Relaxed crystal structures

SiAsBr (P21/m), relaxed in rev-vdW-DF2:
{"group": "P2_1/m", "cell": {"a": 6.293, "b": 3.802, "c": 7.224, "beta": 104.89}, "sites": [["Si", "2e", 0.1083, 0.25, 0.0459], ["As", "2e", 0.404, 0.25, 0.893], ["Br", "2e", 0.2115, 0.25, 0.3697]]}

SiAsCl (Pmn21), relaxed in rev-vdW-DF2:
{"group": "Pmn2_1", "cell": {"a": 3.704, "b": 7.442, "c": 5.416}, "sites": [["Si", "2a", 0, 0.1115, 0], ["As", "2a", 0.5, 0.1623, 0.2705], ["Cl", "2a", 0, 0.3448, 0.7833]]}

SiAsCl (Pmn21), relaxed in rev-vdW-DF2:
{"group": "Pmn2_1", "cell": {"a": 3.675, "b": 13.717, "c": 5.769}, "sites": [["Si", "2a", 0, 0.0667, 0], ["As", "2a", 0.5, 0.0802, 0.2669], ["As", "2a", 0, 0.2097, 0.7502], ["Si", "2a", 0.5, 0.2997, 0.9028], ["Cl", "2a", 0.5, 0.3312, 0.2519], ["Cl", "2a", 0.5, 0.4355, 0.7489]]}

As2O (Pmn21), relaxed in rev-vdW-DF2:
{"group": "Pmn2_1", "cell": {"a": 3.701, "b": 6.308, "c": 4.689}, "sites": [["As", "2a", 0, 0.3042, 0], ["As", "2a", 0.5, 0.2219, 0.355], ["O", "2a", 0.5, 0.9326, 0.2713]]}
